Relaxed structures from a DFT study of B on In's site at the inversion domain boundary of the type IDB* on (10-10) in InN (P63mc)

They can include metastable forms and reference structures, such as a clean host or a free molecule. Learned potentials proposed many of the starting structures, and made any amorphous part.

A guest at one site (BIn143N144), relaxed in r2SCAN:
288
Lattice="10.6427 0 0 0 11.4441 0 0 0 36.9844" pbc="T T T"
In 0.049 0.037 1.002
In 3.498 0.037 1.002
In 7.095 0.02 0.983
N 7.095 3.533 1.024
In 0.06 5.718 1.009
In 3.487 5.718 1.009
In 7.095 5.706 0.976
N 3.563 9.296 0.966
N 7.095 9.283 0.983
N 10.627 9.296 0.966
N 0.424 3.51 1.222
N 3.123 3.51 1.222
N 1.774 0.744 1.985
N 5.311 0.72 1.975
N 8.879 0.72 1.975
In 5.211 2.874 2
In 8.979 2.874 2
B 1.774 3.31 1.992
N 5.303 6.386 1.975
N 8.886 6.386 1.975
N 1.774 6.526 1.989
In 5.313 8.575 1.976
In 8.876 8.575 1.976
In 1.774 8.67 1.985
N 1.774 3.512 3.535
In 1.774 0.031 3.968
In 5.31 0.003 4.017
In 8.88 0.003 4.017
N 5.322 3.57 4.02
N 8.868 3.57 4.02
In 1.774 5.724 3.964
In 5.325 5.733 4.034
In 8.865 5.733 4.034
N 1.774 9.292 4.047
N 5.315 9.272 4.026
N 8.875 9.272 4.026
In 0.062 2.866 4.873
In 3.485 2.866 4.873
N 0.011 0.714 5.025
N 3.536 0.714 5.025
N 7.095 0.681 5.031
In 7.095 2.847 5.012
N 0.02 6.393 5.028
N 3.527 6.393 5.028
N 7.095 6.426 5.048
In 0.011 8.573 5.033
In 3.536 8.573 5.033
In 7.095 8.594 5.039
N 0.036 3.547 6.961
N 3.511 3.547 6.961
In 0.006 0.011 7.07
In 3.541 0.011 7.07
In 7.095 0.005 7.091
N 7.095 3.56 7.057
In 0.011 5.714 7.084
In 3.537 5.714 7.084
In 7.095 5.724 7.102
N -0.001 9.286 7.079
N 3.548 9.286 7.079
N 7.095 9.283 7.091
In 1.774 2.873 8.035
In 5.293 2.883 8.014
In 8.896 2.883 8.014
N 1.774 0.671 8.08
N 5.314 0.682 8.068
N 8.875 0.682 8.068
N 1.774 6.403 8.087
N 5.311 6.393 8.082
N 8.879 6.393 8.082
In 1.774 8.615 8.081
In 5.316 8.607 8.081
In 8.874 8.607 8.081
In 1.774 0.67 10.238
In 5.318 0.681 10.229
In 8.872 0.681 10.229
N 1.774 2.882 10.205
N 5.311 2.891 10.19
N 8.879 2.891 10.19
In 1.774 6.391 10.249
In 5.318 6.385 10.246
In 8.872 6.385 10.246
N 1.774 8.599 10.243
N 5.321 8.592 10.242
N 8.869 8.592 10.242
N 3.55 -0.001 11.243
N 7.095 0.003 11.233
N 10.64 -0.001 11.243
In 0.002 3.549 11.216
In 3.545 3.549 11.216
In 7.095 3.547 11.194
N 7.095 5.713 11.244
In 3.549 9.275 11.233
In 7.095 9.277 11.228
In 10.641 9.275 11.233
N 0.002 5.715 11.252
N 3.546 5.715 11.252
In -0.001 0.697 13.296
In 3.548 0.697 13.296
In 7.095 0.698 13.29
N 0 2.866 13.278
N 3.547 2.866 13.278
N 7.095 2.868 13.263
In 0 6.419 13.302
In 3.547 6.419 13.302
In 7.095 6.418 13.296
N 0 8.589 13.293
N 3.548 8.589 13.293
N 7.095 8.589 13.288
N 1.774 0.004 14.319
N 5.323 0.004 14.317
N 8.867 0.004 14.317
In 1.774 3.551 14.311
In 5.324 3.551 14.304
In 8.866 3.551 14.305
N 1.774 5.724 14.323
N 5.323 5.724 14.32
N 8.867 5.724 14.32
In 1.774 9.274 14.319
In 5.322 9.274 14.318
In 8.868 9.274 14.318
In 1.774 0.692 16.372
In 5.322 0.692 16.37
In 8.868 0.692 16.37
N 1.774 2.865 16.365
N 5.322 2.865 16.361
N 8.868 2.865 16.361
In 1.774 6.413 16.376
In 5.322 6.413 16.373
In 8.868 6.413 16.373
N 1.774 8.586 16.372
N 5.322 8.586 16.371
N 8.868 8.586 16.371
N -0.001 0.003 17.4
N 3.548 0.003 17.4
N 7.095 0.003 17.4
In 3.549 3.551 17.396
In 7.095 3.551 17.396
In 10.642 3.551 17.396
N -0.001 5.724 17.402
N 3.548 5.724 17.402
N 7.095 5.724 17.403
In -0.001 9.274 17.4
In 3.548 9.274 17.4
In 7.095 9.274 17.4
N 0 2.863 19.45
N 3.548 2.863 19.45
N 7.095 2.863 19.449
In 0 0.69 19.453
In 3.548 0.69 19.453
In 7.095 0.69 19.453
In 0 6.411 19.455
In 3.548 6.411 19.455
In 7.095 6.411 19.455
N 0 8.584 19.452
N 3.547 8.584 19.452
N 7.095 8.584 19.452
N 1.774 0.002 20.483
N 5.321 0.001 20.482
N 8.869 0.001 20.482
In 1.774 3.55 20.482
In 5.321 3.551 20.481
In 8.869 3.551 20.481
N 1.774 5.723 20.485
N 5.321 5.723 20.485
N 8.869 5.723 20.485
In 1.774 9.273 20.481
In 5.321 9.273 20.481
In 8.869 9.273 20.481
In 1.774 0.687 22.537
In 5.321 0.687 22.536
In 8.869 0.687 22.536
N 1.774 2.861 22.536
N 5.321 2.861 22.535
N 8.869 2.861 22.535
In 1.774 6.408 22.54
In 5.321 6.408 22.539
In 8.869 6.408 22.539
N 1.774 8.582 22.533
N 5.321 8.582 22.533
N 8.869 8.582 22.533
N -0.001 0 23.564
N 3.548 0 23.564
N 7.095 0 23.563
In 3.548 3.553 23.561
In 7.095 3.553 23.56
In 10.642 3.553 23.561
N -0.001 5.722 23.567
N 3.548 5.722 23.567
N 7.095 5.722 23.567
In 0 9.275 23.556
In 3.548 9.275 23.556
In 7.095 9.274 23.556
In 3.548 0.685 25.625
In 7.095 0.685 25.623
In 10.641 0.685 25.625
N 3.55 2.853 25.617
N 7.095 2.852 25.614
N 10.64 2.853 25.617
In 3.549 6.404 25.629
In 7.095 6.404 25.628
In 10.641 6.404 25.629
N 3.548 8.571 25.609
N 7.095 8.571 25.608
N 10.641 8.571 25.609
N 1.774 0.012 26.619
N 5.322 0.012 26.622
N 8.868 0.012 26.622
In 1.774 3.522 26.624
In 5.325 3.52 26.631
In 8.865 3.52 26.631
N 1.774 5.73 26.624
N 5.322 5.729 26.628
N 8.868 5.729 26.628
In 1.774 9.248 26.612
In 5.322 9.248 26.614
In 8.868 9.248 26.614
In 1.774 0.031 28.783
In 5.325 0.032 28.786
In 8.865 0.032 28.786
N 1.774 3.542 28.791
N 5.33 3.543 28.8
N 8.86 3.543 28.8
In 1.774 5.75 28.787
In 5.324 5.751 28.792
In 8.865 5.751 28.792
N 1.774 9.266 28.774
N 5.324 9.266 28.777
N 8.866 9.266 28.777
N -0.001 0.704 29.787
N 3.548 0.704 29.787
N 7.095 0.706 29.8
In 3.551 2.87 29.789
In 7.095 2.872 29.823
In 10.639 2.87 29.789
N -0.001 6.425 29.79
N 3.548 6.425 29.79
N 7.095 6.422 29.806
In 3.548 8.592 29.768
In 7.095 8.592 29.778
In 10.641 8.592 29.768
In 3.55 0.002 31.839
In 10.639 0.002 31.839
In 3.548 5.722 31.841
In 10.641 5.722 31.841
N 3.551 9.277 31.825
N 7.095 9.279 31.834
N 10.639 9.277 31.825
In 7.095 0.008 31.854
N 7.095 3.545 31.906
N 3.55 3.553 31.853
N 10.639 3.553 31.853
In 7.095 5.717 31.859
In 1.774 8.595 32.845
N 1.774 0.69 32.856
N 5.317 0.7 32.867
N 8.873 0.7 32.867
In 1.774 2.86 32.871
In 5.299 2.868 32.925
In 8.891 2.868 32.925
N 1.774 6.423 32.851
N 5.317 6.41 32.873
N 8.873 6.41 32.873
In 5.32 8.586 32.855
In 8.869 8.586 32.855
In 1.774 0.003 34.909
In 5.307 0.01 34.918
In 8.883 0.01 34.918
N 1.774 3.569 34.91
In 1.773 5.732 34.895
In 5.313 5.716 34.924
In 8.877 5.716 34.924
N 1.773 9.272 34.898
N 5.315 9.279 34.9
N 8.875 9.279 34.9
N 5.263 3.542 35.015
N 8.927 3.542 35.015
N 0.008 0.715 35.93
N 3.539 0.715 35.93
N 7.095 0.688 35.916
N 0.008 6.397 35.945
N 3.539 6.397 35.945
N 7.095 6.419 35.921
In 0 8.58 35.926
In 3.547 8.58 35.926
In 7.095 8.594 35.918
In 7.095 2.852 35.956
In 0.098 2.87 36.055
In 3.449 2.87 36.055

A guest at one site (BIn143N144), relaxed in r2SCAN:
288
Lattice="10.6427 0 0 0 11.4441 0 0 0 36.9844" pbc="T T T"
In 7.094 0.012 0.983
In 0.06 0.144 1.014
In 3.485 0.144 1.014
N 7.094 3.549 1.022
In 0.073 5.625 1.021
In 3.471 5.625 1.021
In 7.094 5.727 0.985
N 7.094 9.277 0.987
N 0.019 9.394 0.992
N 3.526 9.395 0.992
N 0.379 3.413 1.204
N 3.165 3.413 1.204
N 5.318 0.717 1.989
N 8.869 0.717 1.989
N 1.772 1.178 1.99
B 1.772 2.853 2.003
In 5.227 2.877 1.998
In 8.961 2.877 1.998
N 5.28 6.4 1.962
N 8.907 6.4 1.962
N 1.772 6.493 1.985
In 1.772 8.628 1.984
In 5.29 8.593 1.969
In 8.897 8.593 1.969
N 1.772 3.412 3.573
In 1.772 5.628 3.938
In 1.772 0.132 3.954
N 5.321 3.582 4.022
N 8.866 3.582 4.022
In 5.315 5.747 4.027
In 8.872 5.747 4.027
N 5.312 9.268 4.024
N 8.876 9.268 4.024
N 1.772 9.388 4.001
In 5.319 11.441 4.025
In 8.868 11.441 4.025
In 0.049 2.866 4.895
In 3.496 2.866 4.895
N 3.547 0.709 5.024
N 7.094 0.692 5.037
N 10.64 0.709 5.024
In 7.094 2.861 5.013
N 0.043 6.402 5.006
N 3.501 6.402 5.006
N 7.094 6.425 5.041
In 0.031 8.588 5.01
In 3.513 8.588 5.01
In 7.094 8.589 5.034
N 0.03 3.557 6.975
N 3.515 3.557 6.975
In 0.006 0.008 7.07
In 3.538 0.008 7.07
In 7.094 0.01 7.095
N 7.094 3.562 7.064
In 0.012 5.726 7.069
In 3.533 5.726 7.069
In 7.094 5.725 7.095
N 0.004 9.283 7.064
N 3.541 9.283 7.064
N 7.094 9.289 7.084
In 1.772 2.883 8.039
In 5.293 2.889 8.022
In 8.894 2.889 8.022
N 1.772 0.678 8.076
N 5.31 0.685 8.068
N 8.878 0.685 8.068
N 1.772 6.403 8.084
N 5.308 6.398 8.072
N 8.879 6.398 8.072
In 1.772 8.613 8.078
In 5.313 8.609 8.069
In 8.874 8.609 8.069
In 1.772 0.673 10.236
In 5.316 0.682 10.229
In 8.871 0.682 10.229
N 1.772 2.883 10.208
N 5.31 2.891 10.196
N 8.877 2.891 10.196
In 1.772 6.391 10.245
In 5.316 6.388 10.238
In 8.872 6.388 10.238
N 1.772 8.599 10.239
N 5.318 8.596 10.232
N 8.869 8.596 10.232
N 3.547 0 11.242
N 7.094 0.004 11.232
N 10.64 0 11.242
In 0 3.552 11.218
In 3.544 3.552 11.218
In 7.094 3.551 11.197
N -0.001 5.717 11.249
N 3.545 5.717 11.249
N 7.094 5.717 11.238
In 3.548 9.276 11.23
In 7.094 9.278 11.221
In 10.64 9.276 11.23
In 3.546 0.699 13.296
In 7.094 0.7 13.288
In 10.641 0.699 13.296
N 3.546 2.868 13.279
N 7.094 2.87 13.265
N 10.642 2.868 13.279
In 3.546 6.421 13.3
In 7.094 6.42 13.291
In 10.641 6.421 13.3
N 3.546 8.591 13.29
N 7.094 8.591 13.283
N 10.641 8.591 13.29
N 1.772 0.006 14.319
N 5.322 0.006 14.316
N 8.865 0.006 14.316
In 1.772 3.554 14.311
In 5.322 3.554 14.305
In 8.865 3.554 14.305
N 1.772 5.727 14.321
N 5.322 5.727 14.318
N 8.865 5.727 14.318
In 1.772 9.276 14.317
In 5.322 9.277 14.315
In 8.866 9.276 14.315
In 1.772 0.695 16.372
In 5.321 0.695 16.37
In 8.867 0.695 16.37
N 1.772 2.867 16.366
N 5.321 2.868 16.362
N 8.866 2.868 16.362
In 1.772 6.416 16.374
In 5.321 6.416 16.372
In 8.867 6.416 16.372
N 1.772 8.589 16.371
N 5.32 8.589 16.369
N 8.867 8.589 16.369
N 3.547 0.006 17.4
N 7.094 0.006 17.4
N 10.64 0.006 17.4
In 3.547 3.554 17.396
In 7.094 3.554 17.396
In 10.64 3.554 17.396
N 3.547 5.727 17.402
N 7.094 5.727 17.402
N 10.64 5.727 17.402
In 3.547 9.276 17.399
In 7.094 9.277 17.4
In 10.641 9.276 17.399
N 7.094 2.866 19.45
In 3.546 0.693 19.453
In 7.094 0.693 19.453
In 10.641 0.693 19.453
N 3.546 2.866 19.45
N 10.641 2.866 19.45
In 3.546 6.414 19.455
In 7.094 6.414 19.455
In 10.641 6.414 19.455
N 3.546 8.588 19.452
N 7.094 8.588 19.452
N 10.641 8.588 19.452
N 1.772 0.005 20.484
N 5.32 0.005 20.483
N 8.867 0.005 20.483
In 1.772 3.554 20.482
In 5.32 3.554 20.482
In 8.867 3.554 20.482
N 1.772 5.727 20.485
N 5.32 5.726 20.485
N 8.867 5.726 20.485
In 1.772 9.276 20.482
In 5.32 9.276 20.481
In 8.867 9.276 20.481
In 1.772 0.691 22.538
In 5.32 0.691 22.537
In 8.867 0.691 22.537
N 1.772 2.865 22.537
N 5.32 2.865 22.535
N 8.867 2.865 22.536
In 1.772 6.412 22.54
In 5.32 6.412 22.539
In 8.867 6.412 22.539
N 1.772 8.586 22.535
N 5.32 8.586 22.534
N 8.867 8.586 22.534
N 3.546 0.005 23.566
N 7.094 0.004 23.565
N 10.641 0.005 23.566
In 3.547 3.557 23.562
In 7.094 3.557 23.561
In 10.64 3.557 23.562
N 3.547 5.726 23.569
N 7.094 5.726 23.568
N 10.641 5.726 23.569
In 3.546 9.279 23.558
In 7.094 9.278 23.558
In 10.641 9.279 23.558
In 3.547 0.689 25.627
In 7.094 0.689 25.625
In 10.64 0.689 25.627
N 3.549 2.857 25.618
N 7.094 2.856 25.615
N 10.639 2.857 25.618
In 3.548 6.408 25.631
In 7.094 6.408 25.63
In 10.64 6.409 25.631
N 3.547 8.576 25.611
N 7.094 8.576 25.61
N 10.64 8.576 25.611
N 1.772 0.016 26.621
N 5.321 0.016 26.625
N 8.866 0.016 26.625
In 1.772 3.527 26.624
In 5.323 3.526 26.631
In 8.864 3.526 26.631
N 1.772 5.736 26.626
N 5.321 5.735 26.631
N 8.866 5.735 26.631
In 1.772 9.252 26.615
In 5.321 9.252 26.618
In 8.866 9.252 26.618
In 1.772 0.035 28.785
In 5.324 0.036 28.789
In 8.863 0.036 28.789
N 1.772 3.547 28.791
N 5.328 3.548 28.799
N 8.859 3.548 28.799
In 1.772 5.755 28.79
In 5.324 5.756 28.796
In 8.864 5.756 28.796
N 1.772 9.27 28.779
N 5.324 9.27 28.782
N 8.864 9.27 28.782
N 3.547 0.709 29.789
N 7.094 0.71 29.804
N 10.64 0.709 29.789
In 3.549 2.875 29.789
In 7.094 2.877 29.82
In 10.638 2.875 29.789
N 3.547 6.43 29.795
N 7.094 6.427 29.812
N 10.641 6.43 29.795
In 3.547 8.597 29.774
In 7.094 8.596 29.787
In 10.64 8.597 29.774
In 3.55 0.008 31.841
In 10.638 0.008 31.841
In 3.547 5.726 31.846
In 10.641 5.726 31.846
N 3.549 9.283 31.832
N 7.094 9.283 31.847
N 10.639 9.283 31.832
In 7.094 0.011 31.859
N 3.55 3.558 31.851
N 7.094 3.552 31.899
N 10.638 3.558 31.851
In 7.094 5.724 31.868
N 1.772 0.698 32.855
N 5.316 0.703 32.873
N 8.872 0.703 32.873
In 1.772 2.87 32.873
In 5.301 2.875 32.92
In 8.887 2.874 32.92
N 1.772 6.426 32.859
N 5.314 6.416 32.88
N 8.874 6.416 32.88
In 1.772 8.596 32.852
In 5.316 8.591 32.865
In 8.872 8.591 32.865
In 5.307 0.01 34.924
In 8.88 0.01 34.924
N 1.772 3.584 34.909
In 5.304 5.729 34.936
In 8.883 5.729 34.936
In 1.772 5.75 34.91
N 1.772 9.268 34.907
N 5.308 9.28 34.916
N 8.879 9.28 34.916
In 1.772 11.441 34.9
N 5.269 3.552 35.001
N 8.919 3.552 35.001
N 0.014 0.714 35.923
N 3.531 0.714 35.923
N 7.094 0.697 35.922
N 7.094 6.421 35.924
In 7.094 8.591 35.921
In 0.084 2.873 36.036
In 3.461 2.873 36.036
In 7.094 2.866 35.955
N 0.009 6.409 35.977
N 3.536 6.409 35.977
In 0.005 8.598 35.959
In 3.54 8.598 35.959

A guest at one site (BIn143N144), relaxed in r2SCAN:
288
Lattice="10.6427 0 0 0 11.4441 0 0 0 36.9844" pbc="T T T"
In 7.066 0.017 0.973
In 10.638 0.092 1.009
In 3.455 0.25 1.023
N 3.622 3.572 0.951
N 7.197 3.587 0.984
In 0.103 5.619 1.042
In 3.594 5.68 0.953
In 7.126 5.758 0.974
N 7.101 9.291 0.979
N 0.015 9.363 0.998
N 3.51 9.47 0.998
N 0.324 3.36 1.292
N 5.306 0.736 2.005
N 8.833 0.693 2.012
In 5.344 2.917 1.951
In 8.909 2.851 2.033
N 8.941 6.395 1.978
N 1.837 6.463 1.959
N 5.348 6.478 1.976
In 1.786 8.61 1.974
In 5.288 8.648 1.968
In 8.888 8.582 1.976
N 1.622 1.176 2.075
B 1.312 2.68 2.254
N 1.634 3.35 3.607
In 1.744 5.604 3.911
In 1.717 0.075 4.009
N 5.286 3.576 4.013
In 5.299 5.744 4.007
In 8.845 5.728 4.035
N 8.849 9.246 4.035
N 1.741 9.345 4.006
N 5.285 9.27 4.04
In 5.288 11.44 4.029
In 8.823 11.415 4.045
N 8.814 3.562 4.056
In 3.458 2.833 4.859
N 3.505 0.686 5.026
In 10.591 2.829 4.995
In 7.036 2.85 5.039
N 0.027 6.367 5.009
N 3.471 6.364 4.993
In 0.001 8.553 5.018
In 3.491 8.558 5.008
In 7.063 8.572 5.04
N 7.056 0.681 5.057
N 10.588 0.676 5.065
N 7.07 6.409 5.052
N 3.474 3.528 6.951
N 10.629 3.545 7.033
N 7.056 3.546 7.087
In 3.505 5.697 7.058
In 7.064 5.708 7.102
In 10.629 5.714 7.08
N 3.513 9.26 7.061
N 7.066 9.27 7.091
N 10.618 9.25 7.073
In 3.507 11.429 7.076
In 7.06 11.434 7.109
In 10.609 11.416 7.107
In 1.749 2.859 8.049
In 5.248 2.871 8.025
N 1.742 0.654 8.086
N 5.273 0.667 8.075
N 8.839 0.665 8.091
In 8.845 2.871 8.059
N 1.753 6.379 8.087
N 5.273 6.376 8.072
N 8.851 6.378 8.08
In 1.75 8.588 8.081
In 5.283 8.588 8.071
In 8.843 8.587 8.078
In 1.751 0.655 10.247
In 5.292 0.666 10.236
N 1.752 2.864 10.216
N 5.284 2.875 10.199
N 8.85 2.869 10.224
In 1.753 6.371 10.249
In 5.292 6.369 10.239
In 8.85 6.37 10.246
N 1.752 8.58 10.242
N 5.296 8.577 10.233
N 8.847 8.578 10.24
In 8.845 0.66 10.251
In 3.522 3.535 11.227
In 7.064 3.536 11.208
In 10.624 3.535 11.226
N 7.069 5.702 11.241
In 3.527 9.259 11.234
In 7.07 9.259 11.226
In 10.62 9.257 11.234
N 3.526 11.426 11.249
N 7.065 11.429 11.242
N 3.524 5.7 11.254
N 10.622 5.701 11.253
N 10.62 11.425 11.251
In 3.531 0.684 13.302
In 7.075 0.686 13.296
In 10.626 0.685 13.303
N 3.53 2.853 13.286
N 7.075 2.856 13.273
N 10.628 2.854 13.286
In 3.531 6.408 13.303
In 7.077 6.407 13.295
In 10.626 6.407 13.303
N 3.532 8.577 13.293
N 7.078 8.577 13.287
N 10.627 8.576 13.294
In 1.758 3.542 14.316
In 5.306 3.542 14.312
In 8.849 3.541 14.308
N 1.757 5.715 14.324
N 5.306 5.715 14.321
N 8.85 5.714 14.319
In 1.758 9.264 14.32
In 5.307 9.264 14.318
In 8.851 9.264 14.317
N 1.757 11.437 14.323
N 5.305 11.437 14.322
N 8.849 11.438 14.319
In 1.764 0.685 16.375
In 5.312 0.686 16.374
In 8.858 0.686 16.372
N 1.765 2.857 16.369
N 5.313 2.858 16.366
N 8.858 2.858 16.363
In 1.764 6.407 16.375
In 5.312 6.407 16.373
In 8.858 6.407 16.372
N 1.765 8.579 16.373
N 5.313 8.579 16.371
N 8.859 8.579 16.37
In 3.539 3.547 17.398
In 7.086 3.547 17.397
In 10.632 3.547 17.396
N 3.539 5.719 17.401
N 7.086 5.719 17.401
N 10.632 5.719 17.401
In 3.539 9.269 17.4
In 7.086 9.269 17.4
In 10.633 9.269 17.399
N 3.538 11.441 17.401
N 7.086 11.441 17.401
N 10.632 11.442 17.4
N 3.546 2.861 19.45
N 7.093 2.861 19.449
N 10.64 2.861 19.449
In 3.545 0.689 19.453
In 7.092 0.689 19.453
In 10.64 0.689 19.452
In 3.545 6.41 19.453
In 7.092 6.41 19.453
In 10.64 6.41 19.453
N 3.546 8.583 19.451
N 7.093 8.583 19.451
N 10.641 8.583 19.451
N 1.771 0.002 20.481
N 5.319 0.002 20.481
N 8.866 0.001 20.481
In 1.772 3.551 20.478
In 5.32 3.551 20.479
In 8.867 3.551 20.478
N 1.771 5.723 20.481
N 5.319 5.723 20.482
N 8.866 5.723 20.481
In 1.772 9.273 20.479
In 5.32 9.273 20.479
In 8.867 9.273 20.479
In 1.779 0.691 22.535
In 5.326 0.691 22.534
In 8.873 0.691 22.534
N 1.78 2.865 22.531
N 5.327 2.864 22.531
N 8.874 2.864 22.531
In 1.779 6.413 22.535
In 5.326 6.413 22.535
In 8.873 6.413 22.535
N 1.779 8.586 22.531
N 5.326 8.586 22.531
N 8.874 8.586 22.531
N 0.005 0.006 23.56
N 3.553 0.006 23.561
N 7.1 0.006 23.561
In 0.006 3.559 23.553
In 3.554 3.559 23.556
In 7.101 3.559 23.555
N 0.005 5.728 23.56
N 3.553 5.728 23.562
N 7.1 5.728 23.562
In 0.005 9.281 23.553
In 3.553 9.281 23.554
In 7.1 9.281 23.554
In 0.011 0.693 25.62
In 3.56 0.694 25.622
In 7.106 0.694 25.62
N 0.013 2.86 25.605
N 3.563 2.861 25.61
N 7.108 2.861 25.608
In 0.011 6.415 25.62
In 3.561 6.415 25.623
In 7.106 6.415 25.622
N 0.011 8.582 25.605
N 3.561 8.582 25.607
N 7.106 8.582 25.606
N 1.785 0.021 26.614
N 5.334 0.022 26.618
N 8.88 0.021 26.616
In 1.786 3.535 26.613
In 5.337 3.534 26.621
In 8.883 3.534 26.613
N 1.785 5.743 26.616
N 5.334 5.742 26.622
N 8.881 5.743 26.616
In 1.786 9.258 26.61
In 5.334 9.258 26.614
In 8.88 9.257 26.611
In 1.793 0.044 28.778
In 5.344 0.046 28.783
In 8.887 0.043 28.78
N 1.796 3.557 28.776
N 5.353 3.557 28.787
N 8.896 3.557 28.775
In 1.795 5.765 28.78
In 5.347 5.766 28.787
In 8.891 5.765 28.78
N 1.793 9.28 28.773
N 5.344 9.281 28.778
N 8.888 9.279 28.774
N 0.019 0.718 29.783
N 3.567 0.721 29.78
N 7.117 0.719 29.791
In 0.023 2.885 29.778
In 3.57 2.887 29.774
In 7.131 2.886 29.787
N 0.022 6.44 29.785
N 3.568 6.442 29.782
N 7.122 6.44 29.792
In 0.02 8.607 29.769
In 3.567 8.608 29.769
In 7.117 8.607 29.777
In 0.021 0.021 31.836
In 3.569 0.025 31.834
In 7.122 0.023 31.847
N 0.034 3.571 31.836
N 3.577 3.575 31.833
In 0.029 5.738 31.838
In 3.576 5.744 31.837
In 7.132 5.74 31.848
N 0.021 9.296 31.826
N 3.567 9.301 31.826
N 7.124 9.297 31.836
N 7.16 3.57 31.851
In 5.362 2.891 32.845
N 5.351 6.446 32.845
N 1.793 0.719 32.853
N 5.341 0.718 32.854
N 8.897 0.717 32.869
In 1.805 2.893 32.871
In 8.93 2.89 32.907
N 1.8 6.439 32.855
N 8.907 6.428 32.877
In 1.796 8.61 32.851
In 5.34 8.617 32.854
In 8.897 8.603 32.86
In 1.788 0.02 34.897
In 5.327 0.044 34.912
In 8.894 0.023 34.916
N 1.814 3.599 34.918
N 5.39 3.592 34.877
In 8.923 5.731 34.93
In 1.817 5.769 34.913
In 5.349 5.762 34.899
N 1.776 9.294 34.903
N 5.337 9.318 34.902
N 8.904 9.291 34.913
N 8.993 3.557 34.994
N 0.026 0.712 35.938
N 3.542 0.747 35.917
N 7.112 0.723 35.92
In 3.603 2.928 35.937
In 7.147 2.896 35.923
N 7.134 6.441 35.911
N 3.586 6.495 35.918
In 7.112 8.609 35.91
In 3.561 8.666 35.95
N 0.044 6.394 35.994
In 0.023 8.591 35.955
In 0.141 2.862 36.053
